Relaxed structures: C2/c Ba2ZnO3(001) on Pnma CsPbBr3(010)

4 cells of Ba2ZnO3(001) on 2 of CsPbBr3(010), with [100] along [101]; the film is strained by +4.2% and −2.3% in the plane and −0.6% along its normal. The learned potential PET-MAD placed the film on the substrate, for up to three pairs of terminations. DFT then relaxed up to 6 Å on each side of the interface, with the rest of the substrate held and the rest of the film rigid, and the same atoms of each slab alone.

The interface (48 Ba, 48 Br, 16 Cs, 72 O, 16 Pb and 24 Zn atoms), relaxed in r2SCAN+rVV10:
224
Lattice="7.9385 8.429 0 -7.9385 8.429 0 0 0 53.76" pbc="T T F"
Br 3.622 4.257 6.578
Br -7.605 8.458 6.573
Br 0.334 8.458 6.573
Br 3.622 12.686 6.578
Cs -0.029 3.66 6.86
Cs -3.928 7.874 6.86
Cs 4.011 7.874 6.86
Cs -0.029 12.089 6.86
Br -1.514 5.88 9.182
Br -2.453 10.093 9.18
Br 5.485 10.093 9.18
Br -1.514 14.309 9.182
Pb 3.96 4.213 9.501
Pb -7.927 8.424 9.497
Pb 0.011 8.424 9.497
Pb 3.96 12.642 9.501
Br 1.503 2.573 9.97
Br -5.47 6.785 9.97
Br 2.468 6.785 9.97
Br 1.503 11.002 9.97
Br -3.457 4.184 12.532
Cs 0.179 4.796 12.532
Br -0.513 8.398 12.532
Br 7.426 8.398 12.532
Cs -4.148 9.011 12.532
Cs 3.791 9.011 12.532
Br -3.457 12.613 12.532
Cs 0.179 13.225 12.532
Br 1.507 2.561 15.063
Br -5.476 6.776 15.063
Br 2.463 6.776 15.063
Br 1.507 10.99 15.063
Pb 0 0 15.471
Pb -3.969 4.215 15.471
Pb 3.969 4.215 15.471
Pb 0 8.429 15.471
Br -1.507 5.868 15.879
Br -2.463 10.082 15.879
Br 5.476 10.082 15.879
Br -1.507 14.297 15.879
Cs -0.179 3.633 18.41
Br 3.457 4.245 18.41
Cs -3.791 7.847 18.41
Cs 4.148 7.847 18.41
Br -7.426 8.46 18.41
Br 0.513 8.46 18.41
Cs -0.179 12.062 18.41
Br 3.457 12.674 18.41
Br -1.507 5.868 20.941
Br -2.463 10.082 20.941
Br 5.476 10.082 20.941
Br -1.507 14.297 20.941
Pb 0 0 21.35
Pb -3.969 4.215 21.35
Pb 3.969 4.215 21.35
Pb 0 8.429 21.35
Br 1.507 2.561 21.758
Br -5.476 6.776 21.758
Br 2.463 6.776 21.758
Br 1.507 10.99 21.758
Cs -0.175 4.562 24.114
Cs 3.813 8.922 24.148
Br -0.596 8.134 24.23
Cs -4.091 9.234 24.152
Br -3.26 12.805 24.231
Cs 0.316 13.293 24.179
Br 7.615 8.498 24.343
Br -3.77 4.165 24.351
Br 2.025 3.243 26.68
Br 1.072 10.45 26.704
Pb 5.018 5.369 27.499
Br -4.389 7.643 27.504
Pb -1.045 7.55 27.519
Pb -7.063 9.202 27.469
Br 5.202 9.362 27.497
Pb 3.449 11.802 27.506
Br -1.405 4.588 27.999
Br -2.562 10.972 28.041
Br -0.011 14.289 28
Br 1.824 7.016 28.1
O 0.65 1.41 29.57
O 4.659 5.686 29.622
O 2.774 12.043 29.609
O -1.296 7.915 29.66
Ba 2.426 3.852 29.917
Ba 0.54 10.138 29.961
Ba -3.466 5.934 30.159
Ba 6.469 7.967 30.152
Ba -2.904 9.528 31.015
Ba -0.912 3.101 31.052
O 0.601 5.211 31.055
Zn -0.422 6.868 31.09
O -5.362 7.342 31.077
Ba 3.085 7.315 31.105
Zn -6.408 8.972 31.112
O 4.601 9.442 31.07
Zn 3.536 11.06 31.132
O -1.247 11.598 31.076
Zn -2.42 13.149 31.112
Ba 1.079 13.598 31.104
O -5.356 10.414 31.95
O 0.672 8.227 32.016
O -3.322 3.99 32.083
O -1.36 14.533 32.081
O 3.828 4.685 32.231
O 1.844 11.01 32.241
O -0.138 0.471 32.28
O -2.099 6.778 32.269
Zn -4.243 11.407 33.248
Zn -2.209 5.067 33.293
Zn 1.745 9.296 33.268
Zn -0.232 15.606 33.293
Ba 1.359 5.374 33.5
Ba -4.576 7.509 33.523
Ba 5.337 9.611 33.533
Ba -0.62 11.693 33.532
O -0.74 3.775 33.694
O 3.226 8.016 33.708
O -2.768 10.109 33.653
O 1.248 14.325 33.7
Ba 0.906 1.722 34.4
Ba 4.877 5.926 34.391
Ba -1.066 8.041 34.384
Ba 2.896 12.255 34.398
O 2.794 3.6 34.938
O -3.16 5.708 34.938
O 6.763 7.815 34.938
O 0.809 9.922 34.938
O 0.601 6.468 35.743
O -5.353 8.575 35.743
O 4.571 10.683 35.743
O -1.383 12.79 35.743
Ba -1.446 4.135 36.273
Ba 2.523 8.35 36.273
Ba -3.431 10.457 36.273
Ba 0.538 14.671 36.273
O 0.141 1.998 37.003
O 4.11 6.213 37.003
O -1.844 8.32 37.003
O 2.125 12.534 37.003
Ba 2.068 4.675 37.237
Ba -3.886 6.782 37.237
Ba 6.037 8.889 37.237
Ba 0.083 10.997 37.237
Zn -0.308 7.125 37.377
Zn -6.262 9.232 37.377
Zn 3.661 11.339 37.377
Zn -2.293 13.447 37.377
O -0.4 5.443 38.425
O -6.354 7.55 38.425
O 3.569 9.657 38.425
O -2.385 11.765 38.425
O -3.157 4.069 38.496
O 0.812 8.284 38.496
O -5.142 10.391 38.496
O -1.173 14.606 38.496
Zn -2.04 5.279 39.544
Zn 1.929 9.493 39.544
Zn -4.025 11.601 39.544
Zn -0.056 15.815 39.544
Ba 0.333 2.797 39.667
Ba 4.302 7.011 39.667
Ba -1.652 9.118 39.667
Ba 2.318 13.333 39.667
O 2.753 4.744 39.899
O -3.201 6.851 39.899
O 6.722 8.959 39.899
O 0.768 11.066 39.899
Ba 0.779 6.495 40.633
Ba -5.175 8.602 40.633
Ba 4.749 10.709 40.633
Ba -1.205 12.817 40.633
O -1.275 4.448 41.17
O 2.694 8.662 41.17
O -3.26 10.77 41.17
O 0.709 14.984 41.17
O 1.219 1.96 41.965
O 5.188 6.174 41.965
O -0.765 8.281 41.965
O 3.204 12.496 41.965
Ba 3.126 4.085 42.529
Ba -2.828 6.192 42.529
Ba 7.095 8.3 42.529
Ba 1.141 10.407 42.529
O 1.16 5.849 43.244
O -4.794 7.956 43.244
O 5.129 10.064 43.244
O -0.825 12.171 43.244
Ba -0.41 3.594 43.437
Ba 3.559 7.808 43.437
Ba -2.395 9.915 43.437
Ba 1.575 14.13 43.437
Zn -0.027 7.427 43.611
Zn -5.981 9.534 43.611
Zn 3.943 11.641 43.611
Zn -2.011 13.748 43.611
O 0.337 0.957 44.728
O -2.901 4.404 44.691
O 4.306 5.171 44.728
O -1.648 7.279 44.728
O 1.068 8.618 44.691
O -4.886 10.726 44.691
O 2.321 11.493 44.728
O -0.916 14.94 44.691
Zn -1.72 5.542 45.836
Ba 1.863 5.915 45.844
Ba -4.09 8.022 45.844
Zn 2.249 9.757 45.836
Ba 5.833 10.129 45.844
Zn -3.704 11.864 45.836
Ba -0.121 12.237 45.844
Zn 0.265 16.079 45.836
O -0.163 4.33 46.015
O 3.806 8.544 46.015
O -2.148 10.651 46.015
O 1.821 14.866 46.015
Ba 1.302 2.443 46.845
Ba 5.272 6.658 46.845
Ba -0.682 8.765 46.845
Ba 3.287 12.979 46.845
O 3.038 4.152 47.159
O -2.916 6.26 47.159
O 7.007 8.367 47.159
O 1.053 10.474 47.159

The strained slab of C2/c Ba2ZnO3(001) alone (48 Ba, 72 O and 24 Zn atoms), relaxed in r2SCAN+rVV10:
144
Lattice="7.9385 8.429 0 -7.9385 8.429 0 0 0 30.72" pbc="T T F"
O 0.763 1.818 6.661
O 4.734 6.034 6.661
O -1.218 8.142 6.662
O 2.749 12.355 6.663
Ba 2.462 3.706 6.985
Ba -3.494 5.814 6.984
Ba 6.432 7.923 6.984
Ba 0.476 10.031 6.984
O 0.614 5.256 7.8
O -5.339 7.365 7.802
O 4.583 9.471 7.8
O -1.37 11.58 7.802
Zn -0.482 6.908 7.941
Zn -6.436 9.017 7.942
Zn 3.486 11.122 7.942
Zn -2.467 13.231 7.942
Ba -0.913 3.062 8.021
Ba 3.056 7.276 8.02
Ba -2.899 9.38 8.024
Ba 1.069 13.596 8.024
O -0.186 0.422 9.142
O -3.352 3.935 9.058
O 3.783 4.636 9.141
O -2.174 6.74 9.139
O 0.618 8.148 9.06
O -5.335 10.264 9.053
O 1.796 10.954 9.14
O -1.366 14.478 9.053
Zn -2.233 5.059 10.198
Zn 1.737 9.272 10.199
Zn -4.216 11.382 10.198
Zn -0.248 15.597 10.198
Ba 1.332 5.389 10.385
Ba -4.624 7.492 10.388
Ba 5.301 9.602 10.386
Ba -0.654 11.707 10.388
O -0.71 3.798 10.588
O 3.26 8.011 10.588
O -2.696 10.118 10.588
O 1.274 14.332 10.589
Ba 0.904 1.696 11.293
Ba 4.873 5.91 11.293
Ba -1.082 8.014 11.293
Ba 2.887 12.228 11.293
O 2.802 3.594 11.845
O -3.152 5.701 11.845
O 6.771 7.808 11.845
O 0.818 9.916 11.845
O 0.609 6.462 12.65
O -5.345 8.569 12.65
O 4.579 10.676 12.65
O -1.375 12.783 12.65
Ba -1.438 4.128 13.18
Ba 2.531 8.343 13.18
Ba -3.423 10.45 13.18
Ba 0.546 14.665 13.18
O 0.149 1.991 13.91
O 4.118 6.206 13.91
O -1.836 8.313 13.91
O 2.133 12.528 13.91
Ba 2.076 4.668 14.144
Ba -3.878 6.776 14.144
Ba 6.045 8.883 14.144
Ba 0.091 10.99 14.144
Zn -0.3 7.118 14.284
Zn -6.254 9.226 14.284
Zn 3.669 11.333 14.284
Zn -2.285 13.44 14.284
O -0.392 5.436 15.332
O -6.346 7.544 15.332
O 3.577 9.651 15.332
O -2.377 11.758 15.332
O -3.149 4.063 15.403
O 0.82 8.277 15.403
O -5.134 10.384 15.403
O -1.165 14.599 15.403
Zn -2.032 5.272 16.451
Zn 1.937 9.487 16.451
Zn -4.017 11.594 16.451
Zn -0.048 15.809 16.451
Ba 0.341 2.79 16.575
Ba 4.31 7.004 16.575
Ba -1.644 9.112 16.575
Ba 2.326 13.326 16.575
O 2.761 4.738 16.806
O -3.193 6.845 16.806
O 6.73 8.952 16.806
O 0.776 11.059 16.806
Ba 0.787 6.488 17.54
Ba -5.167 8.596 17.54
Ba 4.757 10.703 17.54
Ba -1.197 12.81 17.54
O -1.267 4.441 18.078
O 2.702 8.656 18.078
O -3.252 10.763 18.078
O 0.717 14.978 18.078
O 1.227 1.953 18.873
O 5.196 6.168 18.873
O -0.757 8.275 18.873
O 3.212 12.489 18.873
Ba 3.134 4.079 19.436
Ba -2.82 6.186 19.436
Ba 7.103 8.293 19.436
Ba 1.149 10.4 19.436
O 1.168 5.843 20.151
O -4.786 7.95 20.151
O 5.137 10.057 20.151
O -0.816 12.164 20.151
Ba -0.402 3.587 20.344
Ba 3.567 7.801 20.344
Ba -2.387 9.909 20.344
Ba 1.583 14.123 20.344
Zn -0.019 7.42 20.518
Zn -5.973 9.527 20.518
Zn 3.95 11.634 20.518
Zn -2.003 13.742 20.518
O 0.345 0.95 21.635
O -2.893 4.397 21.598
O 4.314 5.165 21.635
O -1.64 7.272 21.635
O 1.076 8.612 21.598
O -4.878 10.719 21.598
O 2.33 11.487 21.635
O -0.908 14.934 21.598
Zn -1.712 5.536 22.743
Zn 2.257 9.75 22.743
Zn -3.697 11.857 22.743
Zn 0.273 16.072 22.743
Ba 1.871 5.908 22.751
Ba -4.082 8.015 22.751
Ba 5.841 10.123 22.751
Ba -0.113 12.23 22.751
O -0.155 4.323 22.922
O 3.814 8.537 22.922
O -2.14 10.645 22.922
O 1.829 14.859 22.922
Ba 1.31 2.437 23.752
Ba 5.28 6.651 23.752
Ba -0.674 8.758 23.752
Ba 3.295 12.973 23.752
O 3.046 4.146 24.066
O -2.908 6.253 24.066
O 7.015 8.36 24.066
O 1.061 10.467 24.066

The interface (48 Ba, 48 Br, 16 Cs, 72 O, 16 Pb and 24 Zn atoms), relaxed in r2SCAN+rVV10:
224
Lattice="7.9385 8.429 0 -7.9385 8.429 0 0 0 53.76" pbc="T T F"
Br 1.505 2.503 6.66
Br -5.462 6.724 6.66
Br 2.477 6.724 6.66
Br 1.505 10.932 6.66
Pb 0.044 8.354 6.882
Pb -4.011 12.571 6.882
Pb 3.928 12.571 6.882
Pb 0.044 16.783 6.882
Br -1.63 5.936 7.448
Br -2.333 10.151 7.441
Br 5.606 10.151 7.441
Br -1.63 14.365 7.448
Br 3.457 4.221 9.712
Br -7.423 8.433 9.708
Br 0.515 8.433 9.708
Br 3.457 12.65 9.712
Cs -0.17 3.653 9.759
Cs -3.786 7.87 9.758
Cs 4.153 7.87 9.758
Cs -0.171 12.082 9.759
Br -1.507 5.868 12.305
Br -2.463 10.082 12.305
Br 5.476 10.082 12.305
Br -1.507 14.297 12.305
Pb 0 0 12.713
Pb -3.969 4.215 12.713
Pb 3.969 4.215 12.713
Pb 0 8.429 12.713
Br 1.507 2.561 13.121
Br -5.476 6.776 13.121
Br 2.463 6.776 13.121
Br 1.507 10.99 13.121
Br -3.457 4.184 15.652
Cs 0.179 4.796 15.652
Br -0.513 8.398 15.652
Br 7.426 8.398 15.652
Cs -4.148 9.011 15.652
Cs 3.791 9.011 15.652
Br -3.457 12.613 15.652
Cs 0.179 13.225 15.652
Br 1.507 2.561 18.183
Br -5.476 6.776 18.183
Br 2.463 6.776 18.183
Br 1.507 10.99 18.183
Pb 0 0 18.591
Pb -3.969 4.215 18.591
Pb 3.969 4.215 18.591
Pb 0 8.429 18.591
Br -1.507 5.868 19
Br -2.463 10.082 19
Br 5.476 10.082 19
Br -1.507 14.297 19
Cs -0.179 3.633 21.531
Br 3.457 4.245 21.531
Cs -3.791 7.847 21.531
Cs 4.148 7.847 21.531
Br -7.426 8.46 21.531
Br 0.513 8.46 21.531
Cs -0.179 12.062 21.531
Br 3.457 12.674 21.531
Br -1.642 5.952 23.805
Br 5.723 10.039 23.884
Br -2.42 10.265 23.883
Br -1.549 14.305 24.247
Br 1.819 10.616 24.339
Pb 3.76 4.304 24.549
Br 2.306 6.771 24.545
Pb -7.733 8.253 24.516
Pb -0.178 8.509 24.455
Pb 4.143 12.416 24.455
Br -5.316 6.643 24.694
Br 1.312 2.677 24.767
Cs 4.745 8.097 26.872
Cs -4.357 9.429 26.948
Cs 0.786 12.596 26.949
Cs -0.19 5.31 26.973
Br -0.787 8.896 27.516
Br 4.406 11.822 27.51
Br 3.459 4.598 27.63
Br 0.279 16.202 27.629
O -0.771 5.221 29.648
O 4.784 7.707 29.603
O 0.832 11.913 29.601
O -4.762 9.444 29.659
Ba 0.991 3.229 30.05
Ba 2.896 9.6 30.024
Ba -1.096 13.811 30.048
Ba -2.982 7.471 30.054
O -4.887 5.97 30.847
O 1.073 8.043 30.849
O -0.921 1.757 30.863
Ba -2.493 3.893 30.925
Ba -6.467 8.103 30.947
O -2.894 12.253 30.882
Ba 3.479 6.02 30.979
Zn -0.019 6.409 30.968
Zn 5.845 8.591 30.955
Ba -0.488 10.231 30.961
Zn -3.992 10.626 30.975
Zn 1.879 12.805 30.958
O 1.083 5.147 32.029
O -2.896 9.352 32.027
O 2.948 11.446 31.958
O -1.03 15.656 31.962
O -1.708 6.584 32.163
O 4.201 8.727 32.205
O -5.684 10.798 32.169
O 0.236 12.943 32.203
Zn 2.176 4.06 33.222
Zn -1.794 8.274 33.22
Zn 4.104 10.421 33.202
Zn 0.132 14.634 33.206
Ba -0.243 1.633 33.401
Ba -4.206 5.84 33.396
Ba 1.758 7.952 33.402
Ba -2.205 12.16 33.412
O -2.336 3.258 33.572
O 3.67 5.333 33.609
O -6.302 7.463 33.574
O -0.301 9.549 33.6
Ba -0.669 5.31 34.294
Ba 5.258 7.432 34.303
Ba -4.64 9.522 34.296
Ba 1.293 11.645 34.302
O 1.21 3.43 34.852
O -2.759 7.645 34.852
O 3.195 9.752 34.852
O -0.774 13.966 34.852
O 1.002 6.884 35.657
O 6.956 8.992 35.657
O -2.967 11.099 35.657
O 2.987 13.206 35.657
Ba 2.924 5.003 36.186
Ba -1.046 9.218 36.186
Ba 4.908 11.325 36.186
Ba 0.939 15.539 36.186
O -1.443 5.033 36.917
O 4.511 7.14 36.917
O -5.413 9.247 36.917
O 0.541 11.354 36.917
Ba 0.484 2.356 37.151
Ba -3.485 6.57 37.151
Ba 2.469 8.678 37.151
Ba -1.501 12.892 37.151
Zn 0.092 6.228 37.291
Zn 6.046 8.335 37.291
Zn -3.877 10.442 37.291
Zn 2.077 12.549 37.291
O 0 7.91 38.338
O 5.954 10.017 38.338
O -3.969 12.124 38.338
O 1.985 14.232 38.338
O 1.212 5.069 38.41
O -2.757 9.283 38.41
O 3.197 11.39 38.41
O -0.772 15.605 38.41
Zn 2.329 3.859 39.458
Zn -1.64 8.074 39.458
Zn 4.314 10.181 39.458
Zn 0.345 14.395 39.458
Ba -1.251 4.234 39.581
Ba 4.703 6.342 39.581
Ba -5.22 8.449 39.581
Ba 0.734 10.556 39.581
O 1.169 2.287 39.813
O -2.801 6.501 39.813
O 3.153 8.608 39.813
O -0.816 12.823 39.813
Ba 1.18 6.858 40.546
Ba 7.134 8.965 40.546
Ba -2.789 11.072 40.546
Ba 3.165 13.179 40.546
O 3.095 4.69 41.084
O -0.875 8.905 41.084
O 5.079 11.012 41.084
O 1.11 15.226 41.084
O -0.365 5.071 41.879
O 5.589 7.178 41.879
O -4.334 9.286 41.879
O 1.62 11.393 41.879
Ba 1.542 2.946 42.442
Ba -2.427 7.16 42.442
Ba 3.526 9.267 42.442
Ba -0.443 13.482 42.442
O -0.424 1.182 43.158
O -4.393 5.396 43.158
O 1.561 7.504 43.158
O -2.409 11.718 43.158
Ba -1.994 3.437 43.35
Ba 3.96 5.545 43.35
Ba -5.963 7.652 43.35
Ba -0.009 9.759 43.35
Zn 0.374 5.926 43.524
Zn 6.328 8.033 43.524
Zn -3.595 10.14 43.524
Zn 2.358 12.248 43.524
O 1.469 4.734 44.605
O -1.247 6.074 44.641
O 4.707 8.181 44.641
O -2.5 8.949 44.605
O -5.216 10.288 44.641
O 3.453 11.056 44.605
O 0.737 12.396 44.641
O -0.516 15.271 44.605
Zn 2.65 3.596 45.749
Zn -1.319 7.81 45.749
Zn 4.635 9.917 45.749
Zn 0.665 14.132 45.749
Ba 0.279 1.116 45.758
Ba -3.69 5.33 45.758
Ba 2.264 7.438 45.758
Ba -1.705 11.652 45.758
O -1.748 2.701 45.929
O 4.206 4.808 45.929
O -5.717 6.916 45.929
O 0.237 9.023 45.929
Ba -0.282 4.588 46.758
Ba 5.672 6.695 46.758
Ba -4.251 8.802 46.758
Ba 1.703 10.909 46.758
O 1.454 2.879 47.072
O -2.515 7.093 47.072
O 3.439 9.2 47.072
O -0.531 13.415 47.072
